Relaxed structures from a DFT study of C2H6 adsorbed on hydroxylated monoclinic HfO2(-111), with 2.3 terminal OH and 2.3 bridging OH per nm²

They can include metastable forms and reference structures, such as a clean host or a free molecule. Learned potentials proposed many of the starting structures, and made any amorphous part.

A slab (C2H18Hf36O78), relaxed in r2SCAN+rVV10 with the first 45 atoms held:
134
Lattice="11.8704 0 0 -4.9449 11.0328 0 0 0 32" pbc="T T F"
H 5.751 0.775 5.004
H 0.148 4.439 5
H 6.411 8.122 5.001
O 6.536 0.742 5.556
O 0.933 4.409 5.553
O 7.196 8.091 5.554
H 7.313 2.317 5.789
H 1.708 5.995 5.787
H -3.897 9.674 5.787
O 7.827 3.063 6.194
O 2.221 6.74 6.193
O -3.384 10.418 6.194
O 10.59 0.437 6.717
O 4.985 4.115 6.717
O -0.62 7.793 6.717
O 4.18 0.523 6.891
O -1.425 4.201 6.891
O 4.84 7.878 6.891
O 1.743 1.992 7.309
Hf 9.5 2.307 7.263
O 8.008 5.67 7.308
Hf 3.895 5.984 7.263
O 2.403 9.348 7.307
Hf -1.71 9.662 7.263
Hf 6.26 0.164 7.485
O 8.253 0.694 7.528
Hf 3.756 2.563 7.468
Hf 0.655 3.841 7.484
O 2.648 4.372 7.528
Hf -1.849 6.241 7.467
Hf 6.92 7.519 7.484
O -2.957 8.05 7.527
Hf 4.416 9.918 7.467
Hf 0.508 0.409 7.787
Hf 6.774 4.087 7.787
Hf 1.168 7.764 7.787
O 5.817 2.115 8.188
O 0.213 5.793 8.187
O 6.478 9.47 8.187
O -0.555 2.245 8.378
O 5.71 5.923 8.378
O 0.104 9.6 8.378
O 8.502 3.201 8.729
O 2.897 6.879 8.728
O -2.708 10.556 8.728
O 3.698 2.766 9.434
O -1.905 6.449 9.438
O 4.36 10.12 9.434
O 6.613 0.146 9.785
O 1.006 3.829 9.787
O 7.277 7.503 9.792
O 0.205 0.298 9.939
O 6.471 3.977 9.938
O 0.865 7.654 9.94
Hf 5.491 1.976 10.296
Hf -0.119 5.659 10.304
Hf 6.153 9.331 10.297
Hf -0.268 2.278 10.544
Hf 5.999 5.955 10.546
Hf 0.393 9.631 10.546
O 4.224 0.413 10.618
O -1.382 4.091 10.618
O 4.885 7.769 10.616
O 9.626 1.68 10.676
O 4.02 5.36 10.676
O -1.584 9.036 10.683
Hf 8.511 3.494 10.753
Hf 2.907 7.173 10.751
Hf -2.699 10.851 10.751
Hf 8.361 0.118 10.985
Hf 2.755 3.797 10.983
Hf -2.844 7.47 11
O 1.768 1.796 11.351
O 8.036 5.47 11.36
O 2.432 9.149 11.355
O 7.235 1.948 11.501
O 1.631 5.629 11.509
O -3.972 9.305 11.509
O 4.55 3.009 11.845
O 5.21 10.362 11.847
O -1.055 6.676 11.87
O -0.279 2.54 12.576
O 5.985 6.213 12.576
O 0.387 9.896 12.575
O 8.799 3.514 12.918
O 3.199 7.204 12.921
O -2.413 10.892 12.918
O 2.424 3.658 13.08
O -3.182 7.332 13.1
O 3.086 11.013 13.084
Hf 1.469 1.684 13.51
Hf 7.732 5.354 13.512
Hf 2.129 9.036 13.511
O 5.595 1.395 13.735
O 6.252 8.748 13.738
Hf 7.589 1.925 13.804
Hf 4.494 3.213 13.808
O -0.008 5.069 13.77
Hf 1.988 5.603 13.798
Hf -3.621 9.287 13.802
Hf 5.152 10.565 13.811
Hf -1.115 6.884 13.85
O 0.239 0.097 14.001
Hf -1.264 3.461 14.037
O 6.506 3.771 14.008
Hf 5.007 7.146 14.036
O 0.907 7.45 14.008
Hf -0.601 10.83 14.027
O 9.662 1.566 14.41
O 4.062 5.246 14.399
O -1.554 8.944 14.381
O 3.263 1.668 14.573
O -2.355 5.318 14.568
O 3.92 9.019 14.577
O 0.415 2.706 15.101
O 6.681 6.391 15.1
O 1.07 10.069 15.099
H 0.941 3.451 15.498
H 7.196 7.141 15.499
H 1.586 10.819 15.501
O 7.3 1.332 15.73
O 1.737 4.98 15.726
O 7.954 8.702 15.73
H 2.543 4.935 16.247
H -0.298 6.082 16.247
H 8.086 1.291 16.28
H -1.148 7.678 16.309
H -3.152 8.672 16.311
C -0.643 6.897 16.892
H 1.252 7.935 16.909
H -1.386 6.47 17.568
C 0.55 7.497 17.62
H 1.076 6.733 18.194
H 0.241 8.287 18.308

A slab (C2H18Hf36O78), relaxed in r2SCAN+rVV10 with the first 45 atoms held:
134
Lattice="11.8704 0 0 -4.9449 11.0328 0 0 0 32" pbc="T T F"
H 5.751 0.775 5.004
H 0.148 4.439 5
H 6.411 8.122 5.001
O 6.536 0.742 5.556
O 0.933 4.409 5.553
O 7.196 8.091 5.554
H 7.313 2.317 5.789
H 1.708 5.995 5.787
H -3.897 9.674 5.787
O 7.827 3.063 6.194
O 2.221 6.74 6.193
O -3.384 10.418 6.194
O 10.59 0.437 6.717
O 4.985 4.115 6.717
O -0.62 7.793 6.717
O 4.18 0.523 6.891
O -1.425 4.201 6.891
O 4.84 7.878 6.891
O 1.743 1.992 7.309
Hf 9.5 2.307 7.263
O 8.008 5.67 7.308
Hf 3.895 5.984 7.263
O 2.403 9.348 7.307
Hf -1.71 9.662 7.263
Hf 6.26 0.164 7.485
O 8.253 0.694 7.528
Hf 3.756 2.563 7.468
Hf 0.655 3.841 7.484
O 2.648 4.372 7.528
Hf -1.849 6.241 7.467
Hf 6.92 7.519 7.484
O -2.957 8.05 7.527
Hf 4.416 9.918 7.467
Hf 0.508 0.409 7.787
Hf 6.774 4.087 7.787
Hf 1.168 7.764 7.787
O 5.817 2.115 8.188
O 0.213 5.793 8.187
O 6.478 9.47 8.187
O -0.555 2.245 8.378
O 5.71 5.923 8.378
O 0.104 9.6 8.378
O 8.502 3.201 8.729
O 2.897 6.879 8.728
O -2.708 10.556 8.728
O 3.698 2.767 9.435
O -1.905 6.449 9.438
O 4.36 10.121 9.434
O 6.613 0.146 9.784
O 1.007 3.828 9.788
O 7.277 7.503 9.791
O 0.206 0.299 9.939
O 6.47 3.978 9.939
O 0.865 7.654 9.94
Hf 5.49 1.976 10.296
Hf -0.119 5.659 10.303
Hf 6.153 9.331 10.297
Hf -0.267 2.278 10.545
Hf 5.998 5.956 10.545
Hf 0.393 9.632 10.546
O 4.224 0.413 10.616
O -1.382 4.091 10.617
O 4.885 7.769 10.614
O 9.627 1.68 10.677
O 4.02 5.36 10.677
O -1.583 9.036 10.684
Hf 8.511 3.493 10.752
Hf 2.907 7.173 10.751
Hf -2.699 10.851 10.752
Hf 8.361 0.118 10.984
Hf 2.755 3.797 10.985
Hf -2.844 7.471 10.998
O 1.769 1.796 11.354
O 8.036 5.47 11.358
O 2.432 9.15 11.355
O 7.234 1.947 11.5
O 1.63 5.629 11.508
O -3.972 9.306 11.507
O 4.55 3.007 11.846
O 5.211 10.361 11.847
O -1.057 6.675 11.867
O -0.276 2.545 12.576
O 5.985 6.216 12.575
O 0.388 9.9 12.575
O 8.798 3.51 12.915
O 3.204 7.204 12.92
O -2.409 10.888 12.921
O 2.424 3.66 13.084
O -3.182 7.335 13.099
O 3.088 11.015 13.084
Hf 1.471 1.685 13.511
Hf 7.731 5.352 13.506
Hf 2.133 9.039 13.51
O 5.596 1.394 13.742
O 6.256 8.749 13.741
Hf 7.59 1.924 13.805
Hf 4.494 3.212 13.809
O -0.008 5.074 13.778
Hf 1.988 5.607 13.799
Hf -1.118 6.888 13.847
Hf -3.619 9.289 13.803
Hf 5.155 10.567 13.81
O 0.24 0.101 13.998
Hf -1.263 3.464 14.038
O 6.506 3.771 14.007
Hf 5.008 7.148 14.036
O 0.907 7.454 13.986
Hf -0.599 10.825 14.034
O 9.665 1.568 14.412
O 4.064 5.246 14.401
O -1.549 8.937 14.395
O 3.263 1.667 14.575
O -2.358 5.313 14.554
O 3.924 9.02 14.575
O 0.419 2.713 15.104
O 6.686 6.392 15.101
O 1.076 10.066 15.101
H 0.935 3.458 15.505
H 7.198 7.14 15.502
H 1.592 10.815 15.503
O 7.305 1.335 15.733
O 1.732 5.03 15.738
O 7.957 8.725 15.737
H 2.544 4.975 16.249
H -0.086 6.778 16.188
H 8.095 1.294 16.279
H -3.137 8.727 16.303
H -1.868 6.981 16.437
C -0.903 6.801 16.921
H -1.156 4.654 17.04
H -0.697 7.664 17.558
C -0.938 5.497 17.699
H 0.023 5.297 18.171
H -1.709 5.516 18.472

A slab (C2H18Hf36O78), relaxed in r2SCAN+rVV10 with the first 45 atoms held:
134
Lattice="11.8704 0 0 -4.9449 11.0328 0 0 0 32" pbc="T T F"
H 5.751 0.775 5.004
H 0.148 4.439 5
H 6.411 8.122 5.001
O 6.536 0.742 5.556
O 0.933 4.409 5.553
O 7.196 8.091 5.554
H 7.313 2.317 5.789
H 1.708 5.995 5.787
H -3.897 9.674 5.787
O 7.827 3.063 6.194
O 2.221 6.74 6.193
O -3.384 10.418 6.194
O 10.59 0.437 6.717
O 4.985 4.115 6.717
O -0.62 7.793 6.717
O 4.18 0.523 6.891
O -1.425 4.201 6.891
O 4.84 7.878 6.891
O 1.743 1.992 7.309
Hf 9.5 2.307 7.263
O 8.008 5.67 7.308
Hf 3.895 5.984 7.263
O 2.403 9.348 7.307
Hf -1.71 9.662 7.263
Hf 6.26 0.164 7.485
O 8.253 0.694 7.528
Hf 3.756 2.563 7.468
Hf 0.655 3.841 7.484
O 2.648 4.372 7.528
Hf -1.849 6.241 7.467
Hf 6.92 7.519 7.484
O -2.957 8.05 7.527
Hf 4.416 9.918 7.467
Hf 0.508 0.409 7.787
Hf 6.774 4.087 7.787
Hf 1.168 7.764 7.787
O 5.817 2.115 8.188
O 0.213 5.793 8.187
O 6.478 9.47 8.187
O -0.555 2.245 8.378
O 5.71 5.923 8.378
O 0.104 9.6 8.378
O 8.502 3.201 8.729
O 2.897 6.879 8.728
O -2.708 10.556 8.728
O 3.698 2.767 9.435
O -1.905 6.449 9.438
O 4.36 10.121 9.434
O 6.613 0.146 9.784
O 1.007 3.828 9.788
O 7.277 7.503 9.791
O 0.206 0.299 9.939
O 6.471 3.977 9.939
O 0.865 7.654 9.94
Hf 5.49 1.976 10.296
Hf -0.118 5.658 10.303
Hf 6.153 9.331 10.297
Hf -0.267 2.278 10.545
Hf 5.999 5.955 10.546
Hf 0.393 9.631 10.546
O 4.224 0.413 10.616
O -1.382 4.091 10.618
O 4.886 7.768 10.616
O 9.626 1.68 10.677
O 4.02 5.359 10.677
O -1.583 9.036 10.684
Hf 8.511 3.493 10.752
Hf 2.907 7.172 10.752
Hf -2.699 10.85 10.752
Hf 8.361 0.118 10.984
Hf 2.755 3.797 10.985
Hf -2.845 7.471 10.998
O 1.769 1.796 11.354
O 8.036 5.47 11.359
O 2.433 9.149 11.355
O 7.234 1.947 11.501
O 1.631 5.629 11.507
O -3.972 9.305 11.508
O 4.55 3.007 11.847
O 5.211 10.361 11.847
O -1.057 6.677 11.866
O -0.276 2.541 12.577
O 5.985 6.213 12.576
O 0.39 9.901 12.573
O 8.799 3.511 12.916
O 3.203 7.204 12.921
O -2.41 10.889 12.921
O 2.424 3.66 13.084
O -3.183 7.333 13.099
O 3.088 11.014 13.084
Hf 1.471 1.684 13.512
Hf 7.732 5.351 13.508
Hf 2.133 9.038 13.509
O 5.596 1.394 13.74
O 6.256 8.748 13.743
Hf 7.59 1.924 13.805
Hf 4.494 3.212 13.81
O -0.009 5.073 13.771
Hf 1.987 5.606 13.802
Hf -1.117 6.887 13.844
Hf -3.618 9.287 13.806
Hf 5.155 10.566 13.811
O 0.241 0.099 14.001
Hf -1.262 3.463 14.038
O 6.506 3.77 14.008
Hf 5.008 7.146 14.037
O 0.907 7.454 13.988
Hf -0.599 10.827 14.029
O 9.664 1.567 14.411
O 4.062 5.245 14.404
O -1.546 8.936 14.386
O 3.264 1.667 14.574
O -2.356 5.312 14.561
O 3.923 9.02 14.576
O 0.419 2.713 15.103
O 6.686 6.391 15.102
O 1.073 10.065 15.1
H 0.934 3.461 15.503
H 7.199 7.139 15.502
H 1.589 10.814 15.503
O 7.304 1.331 15.732
O 1.72 5.026 15.737
O -3.904 8.716 15.737
H -0.066 6.98 16.245
H 8.092 1.29 16.279
H 2.524 4.974 16.261
H -3.131 8.71 16.308
H -1.852 6.832 16.472
C -0.892 7.013 16.967
H -1.005 9.173 17.024
H -0.733 6.16 17.63
C -0.89 8.336 17.716
H 0.051 8.488 18.245
H -1.697 8.379 18.451

A slab (C2H18Hf36O78), relaxed in r2SCAN+rVV10 with the first 45 atoms held:
134
Lattice="11.8704 0 0 -4.9449 11.0328 0 0 0 32" pbc="T T F"
H 5.751 0.775 5.004
H 0.148 4.439 5
H 6.411 8.122 5.001
O 6.536 0.742 5.556
O 0.933 4.409 5.553
O 7.196 8.091 5.554
H 7.313 2.317 5.789
H 1.708 5.995 5.787
H -3.897 9.674 5.787
O 7.827 3.063 6.194
O 2.221 6.74 6.193
O -3.384 10.418 6.194
O 10.59 0.437 6.717
O 4.985 4.115 6.717
O -0.62 7.793 6.717
O 4.18 0.523 6.891
O -1.425 4.201 6.891
O 4.84 7.878 6.891
O 1.743 1.992 7.309
Hf 9.5 2.307 7.263
O 8.008 5.67 7.308
Hf 3.895 5.984 7.263
O 2.403 9.348 7.307
Hf -1.71 9.662 7.263
Hf 6.26 0.164 7.485
O 8.253 0.694 7.528
Hf 3.756 2.563 7.468
Hf 0.655 3.841 7.484
O 2.648 4.372 7.528
Hf -1.849 6.241 7.467
Hf 6.92 7.519 7.484
O -2.957 8.05 7.527
Hf 4.416 9.918 7.467
Hf 0.508 0.409 7.787
Hf 6.774 4.087 7.787
Hf 1.168 7.764 7.787
O 5.817 2.115 8.188
O 0.213 5.793 8.187
O 6.478 9.47 8.187
O -0.555 2.245 8.378
O 5.71 5.923 8.378
O 0.104 9.6 8.378
O 8.502 3.201 8.729
O 2.897 6.879 8.728
O -2.708 10.556 8.728
O 3.698 2.767 9.434
O -1.905 6.448 9.438
O 4.36 10.121 9.434
O 6.613 0.146 9.785
O 1.006 3.829 9.787
O 7.277 7.503 9.791
O 0.205 0.298 9.939
O 6.471 3.977 9.938
O 0.865 7.654 9.94
Hf 5.491 1.977 10.296
Hf -0.118 5.658 10.303
Hf 6.153 9.331 10.297
Hf -0.268 2.277 10.544
Hf 5.999 5.955 10.546
Hf 0.393 9.631 10.546
O 4.224 0.413 10.617
O -1.382 4.091 10.619
O 4.885 7.769 10.616
O 9.626 1.68 10.677
O 4.02 5.36 10.676
O -1.583 9.036 10.684
Hf 8.511 3.493 10.752
Hf 2.907 7.173 10.752
Hf -2.699 10.851 10.751
Hf 8.361 0.117 10.985
Hf 2.755 3.797 10.984
Hf -2.844 7.471 10.998
O 1.768 1.797 11.352
O 8.036 5.47 11.358
O 2.432 9.149 11.357
O 7.235 1.948 11.501
O 1.63 5.629 11.508
O -3.972 9.305 11.508
O 4.55 3.009 11.845
O 5.211 10.362 11.847
O -1.056 6.676 11.868
O -0.278 2.539 12.576
O 5.985 6.214 12.576
O 0.388 9.898 12.575
O 8.799 3.515 12.918
O 3.2 7.204 12.922
O -2.412 10.892 12.918
O 2.424 3.659 13.081
O -3.183 7.332 13.097
O 3.086 11.014 13.084
Hf 1.469 1.684 13.511
Hf 7.732 5.355 13.51
Hf 2.129 9.037 13.513
O 5.595 1.395 13.736
O 6.253 8.748 13.74
Hf 7.589 1.925 13.805
Hf 4.494 3.213 13.808
O -0.008 5.069 13.77
Hf 1.987 5.604 13.801
Hf -1.114 6.885 13.845
Hf -3.621 9.287 13.801
Hf 5.153 10.566 13.811
O 0.24 0.097 14.003
Hf -1.263 3.461 14.037
O 6.506 3.772 14.008
Hf 5.007 7.146 14.036
O 0.906 7.45 14.003
Hf -0.601 10.83 14.028
O 9.663 1.567 14.41
O 4.062 5.246 14.401
O -1.553 8.943 14.379
O 3.263 1.669 14.573
O -2.354 5.32 14.567
O 3.921 9.02 14.577
O 0.415 2.708 15.101
O 6.684 6.392 15.101
O 1.068 10.068 15.101
H 0.939 3.454 15.498
H 7.197 7.148 15.494
H 1.584 10.817 15.504
O 7.3 1.335 15.731
O 1.734 4.982 15.728
O 7.962 8.692 15.728
H 8.087 1.294 16.281
H 2.537 4.93 16.251
H -0.949 7.775 16.313
H -3.138 8.639 16.299
H -0.352 6.075 16.356
C -0.756 6.902 16.949
H 9.072 6.167 17.063
H 0.065 7.204 17.603
C -1.995 6.485 17.73
H -2.372 7.303 18.347
H -1.772 5.651 18.397
